Relaxed structures: P42/nmc ZrO2(001) on I-42d CuGaS2(110)

6 cells of ZrO2(001) on 2 of CuGaS2(110), with [100] along [1-10]; the film is strained by +4.3% and −3.0% in the plane and +0.2% along its normal. The learned potential PET-MAD placed the film on the substrate, for up to three pairs of terminations. DFT then relaxed up to 6 Å on each side of the interface, with the rest of the substrate held and the rest of the film rigid, and the same atoms of each slab alone.

The interface (24 Cu, 24 Ga, 84 O, 48 S and 42 Zr atoms), relaxed in r2SCAN+rVV10:
222
Lattice="4.3727 6.0972 0 -8.5019 6.0972 0 0 0 53.76" pbc="T T F"
S -3.189 2.337 6.774
S -5.254 8.434 6.774
S -7.486 5.406 7.098
S -1.048 5.406 7.098
Cu -1.369 3.237 7.627
Ga -5.573 6.471 7.619
Ga 0.864 6.471 7.619
Cu -3.434 9.334 7.627
Cu -6.149 8.968 8.795
Cu 0.289 8.968 8.795
S 0.088 2.283 9.006
S -4.242 5.25 8.973
S 2.195 5.25 8.973
Ga -2.126 6.092 8.971
Ga 4.312 6.092 8.971
S -1.976 8.38 9.006
S -3.174 2.287 10.84
Ga -1.013 3.061 10.85
Cu -5.294 6.093 10.835
Cu 1.143 6.093 10.835
S -5.239 8.384 10.84
Ga -3.078 9.158 10.85
S -7.455 5.346 10.857
S -1.018 5.346 10.857
Cu 0 0 12.726
S 0.029 2.285 12.728
Ga -4.251 3.049 12.726
Ga 2.186 3.049 12.726
S -4.22 5.337 12.724
S 2.218 5.337 12.724
Cu -2.065 6.097 12.726
S -2.035 8.382 12.728
S -3.187 2.288 14.604
Cu -1.032 3.049 14.602
S -1.003 5.334 14.6
Ga -5.283 6.097 14.602
Ga 1.154 6.097 14.602
S -5.252 8.385 14.604
Cu -3.097 9.146 14.602
S -3.067 11.431 14.6
Ga 0 0 16.478
S 0.031 2.288 16.476
Cu -4.251 3.049 16.478
Cu 2.186 3.049 16.478
S -4.221 5.334 16.479
S 2.216 5.334 16.479
Ga -2.065 6.097 16.478
S -2.033 8.385 16.476
Ga -1.032 3.049 18.353
S -7.438 5.337 18.355
S -1.001 5.337 18.355
Cu -5.283 6.097 18.353
Cu 1.154 6.097 18.353
S -5.254 8.382 18.352
S 1.183 8.382 18.352
Ga -3.097 9.146 18.353
Cu 0 0 20.229
S 0.029 2.285 20.231
Ga -4.251 3.049 20.229
Ga 2.186 3.049 20.229
S -4.22 5.337 20.227
S 2.218 5.337 20.227
Cu -2.065 6.097 20.229
S -2.035 8.382 20.231
S -3.187 2.288 22.107
Cu -1.032 3.049 22.105
S -1.003 5.334 22.103
Ga -5.283 6.097 22.105
Ga 1.154 6.097 22.105
S -5.252 8.385 22.107
Cu -3.097 9.146 22.105
S -3.067 11.431 22.103
Ga -0.04 0.062 23.94
Cu 2.086 3.148 23.885
S -4.174 5.266 23.944
S -1.983 8.339 23.934
S -0.042 2.346 24.019
S 2.168 5.415 24.032
Ga -2.03 6.053 24.017
Cu 0.178 9.075 24.056
S -5.277 8.373 25.646
S -7.405 5.342 25.718
Cu -5.272 6.118 25.707
Ga -3.164 9.188 25.676
Ga -1.091 3.021 25.966
S -1.016 5.333 25.967
Cu 1.146 6.093 26.02
S 1.106 8.422 26.059
Cu -2.2 6.422 27.513
Ga -4.466 3.598 27.591
Ga -6.314 8.94 27.574
Cu -4.15 11.867 27.645
S 0.079 1.944 27.663
S -2.189 8.72 27.658
S 2.229 5.049 27.776
S -4.394 5.824 27.827
O -5.464 8.324 29.164
O -3.131 11.259 29.321
O -3.972 3.436 29.395
O -0.477 4.229 29.541
O -1.564 6.59 29.48
O 1.862 7.251 29.542
Zr -6.314 6.523 30.148
Zr -4.219 9.691 30.131
Zr -1.062 2.339 30.193
Zr -2.837 5.232 30.244
Zr 1.067 5.412 30.16
Zr -0.757 8.217 30.416
O 0.745 1.619 30.939
O 2.88 4.737 31.006
O -4.68 5.759 31.098
O -2.629 8.828 31.051
O -2.172 3.7 31.36
O 0.241 6.806 31.472
O -7.107 5.496 31.942
O -4.994 8.537 31.905
O 0.587 4.385 32.038
O -2.274 6.325 32.032
O -1.51 1.411 32.074
O -0.217 9.281 32.142
Zr 0.145 0.698 32.949
Zr 2.295 3.757 32.945
Zr -5.544 4.753 33.004
Zr -3.381 7.804 32.952
Zr -2.753 2.685 33.077
Zr -0.545 5.752 33.094
O 1.204 2.189 33.877
O 3.395 5.244 33.867
O -4.488 6.279 33.92
O -2.347 9.323 33.918
O -1.671 4.202 34.011
O 0.535 7.252 34.054
O -4.812 8.819 34.538
O -1.294 1.687 34.582
O -4.171 3.761 34.575
O 0.895 4.733 34.562
O -6.971 5.762 34.551
O -1.97 6.801 34.553
Zr -0.219 3.225 35.528
Zr -3.054 5.258 35.528
Zr 1.967 6.274 35.528
Zr -5.888 7.29 35.528
Zr -0.867 8.306 35.528
Zr -3.701 10.339 35.528
O 1.199 2.212 36.604
O -1.635 4.244 36.604
O 3.386 5.26 36.604
O -4.469 6.277 36.604
O 0.552 7.293 36.604
O -2.282 9.325 36.604
O -1.31 1.704 37.114
O -4.144 3.736 37.114
O 0.876 4.753 37.114
O -6.978 5.769 37.114
O -1.958 6.785 37.114
O -4.791 8.817 37.114
Zr 0.103 0.684 38.191
Zr -2.731 2.716 38.191
Zr 2.29 3.732 38.191
Zr -5.565 4.749 38.191
Zr -0.544 5.765 38.191
Zr -3.378 7.797 38.191
O 1.198 2.208 39.182
O -1.636 4.241 39.182
O 3.384 5.257 39.182
O -4.47 6.273 39.182
O 0.55 7.289 39.182
O -2.284 9.322 39.182
O -1.313 1.701 39.748
O -4.147 3.734 39.748
O 0.873 4.75 39.748
O -6.981 5.766 39.748
O -1.96 6.782 39.748
O -4.794 8.815 39.748
Zr -0.219 3.225 40.739
Zr -3.054 5.258 40.739
Zr 1.967 6.274 40.739
Zr -5.888 7.29 40.739
Zr -0.867 8.306 40.739
Zr -3.701 10.339 40.739
O 1.466 2.584 41.724
O -1.368 4.616 41.724
O 3.652 5.632 41.724
O -4.202 6.649 41.724
O 0.818 7.665 41.724
O -2.015 9.697 41.724
O -1.055 2.059 42.457
O -3.889 4.092 42.457
O 1.131 5.108 42.457
O -6.723 6.124 42.457
O -1.703 7.14 42.457
O -4.537 9.173 42.457
Zr 0.113 0.698 43.448
Zr -2.721 2.73 43.448
Zr 2.3 3.746 43.448
Zr -5.554 4.762 43.448
Zr -0.534 5.779 43.448
Zr -3.368 7.811 43.448
O 1.231 2.249 44.344
O -1.603 4.281 44.344
O 3.417 5.298 44.344
O -4.437 6.314 44.344
O 0.583 7.33 44.344
O -2.251 9.362 44.344
O -1.293 1.728 45.112
O -4.127 3.76 45.112
O 0.893 4.776 45.112
O -6.961 5.792 45.112
O -1.94 6.809 45.112
O -4.774 8.841 45.112
Zr -0.207 3.256 45.978
Zr -3.041 5.289 45.978
Zr 1.979 6.305 45.978
Zr -5.875 7.321 45.978
Zr -0.855 8.338 45.978
Zr -3.688 10.37 45.978
O 1.211 2.238 46.976
O -1.623 4.271 46.976
O 3.397 5.287 46.976
O -4.457 6.303 46.976
O 0.563 7.319 46.976
O -2.271 9.352 46.976

The strained slab of P42/nmc ZrO2(001) alone (84 O and 42 Zr atoms), relaxed in r2SCAN+rVV10:
126
Lattice="4.3727 6.0972 0 -8.5019 6.0972 0 0 0 30.72" pbc="T T F"
O -3.331 4.57 6.546
O -6.56 6.873 6.544
O -1.143 7.617 6.546
O -4.372 9.921 6.544
O -1.347 1.788 6.629
O 0.845 4.832 6.629
Zr -2.301 6.206 7.368
Zr -5.34 8.376 7.367
Zr -0.113 9.254 7.368
Zr -3.152 11.423 7.367
Zr -0.278 3.262 7.494
Zr 1.908 6.311 7.494
O -4.001 7.038 8.107
O -1.814 10.086 8.107
O 1.49 2.814 8.429
O -1.264 4.792 8.434
O 3.677 5.865 8.426
O 0.921 7.839 8.437
O -3.938 4.088 9.235
O -6.819 6.148 9.233
O -1.753 7.136 9.235
O -4.633 9.199 9.233
O -0.966 2.298 9.316
O 1.221 5.346 9.316
Zr 0.044 0.747 10.236
Zr -2.758 2.757 10.24
Zr 2.231 3.795 10.237
Zr -5.618 4.785 10.169
Zr -0.571 5.806 10.239
Zr -3.432 7.835 10.169
O -4.509 6.332 11.072
O -2.322 9.38 11.072
O 1.182 2.269 11.187
O -1.678 4.322 11.189
O 3.369 5.319 11.187
O 0.508 7.37 11.19
O -1.367 1.736 11.777
O -4.211 3.791 11.776
O 0.82 4.784 11.777
O -7.009 5.798 11.776
O -2.026 6.84 11.777
O -4.823 8.847 11.776
Zr -0.268 3.267 12.74
Zr -3.102 5.3 12.74
Zr 1.918 6.316 12.74
Zr -5.936 7.332 12.74
Zr -0.915 8.348 12.74
Zr -3.749 10.381 12.74
O 1.151 2.254 13.816
O -1.683 4.286 13.816
O 3.337 5.302 13.816
O -4.517 6.319 13.816
O 0.503 7.335 13.816
O -2.331 9.367 13.816
O -1.358 1.746 14.326
O -4.192 3.778 14.326
O 0.828 4.795 14.326
O -7.026 5.811 14.326
O -2.006 6.827 14.326
O -4.84 8.859 14.326
Zr 0.055 0.726 15.403
Zr -2.779 2.758 15.403
Zr 2.241 3.775 15.403
Zr -5.613 4.791 15.403
Zr -0.593 5.807 15.403
Zr -3.427 7.839 15.403
O 1.149 2.25 16.394
O -1.685 4.283 16.394
O 3.336 5.299 16.394
O -4.519 6.315 16.394
O 0.502 7.331 16.394
O -2.332 9.364 16.394
O -1.361 1.743 16.96
O -4.195 3.776 16.96
O 0.825 4.792 16.96
O -7.029 5.808 16.96
O -2.009 6.824 16.96
O -4.843 8.857 16.96
Zr -0.268 3.267 17.951
Zr -3.102 5.3 17.951
Zr 1.918 6.316 17.951
Zr -5.936 7.332 17.951
Zr -0.915 8.348 17.951
Zr -3.749 10.381 17.951
O 1.418 2.626 18.936
O -1.416 4.658 18.936
O 3.604 5.675 18.936
O -4.25 6.691 18.936
O 0.77 7.707 18.936
O -2.064 9.739 18.936
O -1.104 2.101 19.669
O -3.938 4.134 19.669
O 1.083 5.15 19.669
O -6.772 6.166 19.669
O -1.751 7.182 19.669
O -4.585 9.215 19.669
Zr 0.065 0.74 20.66
Zr -2.769 2.772 20.66
Zr 2.251 3.788 20.66
Zr -5.603 4.804 20.66
Zr -0.583 5.821 20.66
Zr -3.417 7.853 20.66
O 1.183 2.291 21.556
O -1.651 4.324 21.556
O 3.369 5.34 21.556
O -4.485 6.356 21.556
O 0.535 7.372 21.556
O -2.299 9.405 21.556
O -1.341 1.77 22.324
O -4.175 3.802 22.324
O 0.845 4.818 22.324
O -7.009 5.834 22.324
O -1.989 6.851 22.324
O -4.823 8.883 22.324
Zr -0.255 3.299 23.19
Zr -3.089 5.331 23.19
Zr 1.931 6.347 23.19
Zr -5.923 7.363 23.19
Zr -0.903 8.38 23.19
Zr -3.737 10.412 23.19
O 1.163 2.28 24.188
O -1.671 4.313 24.188
O 3.349 5.329 24.188
O -4.505 6.345 24.188
O 0.515 7.361 24.188
O -2.319 9.394 24.188
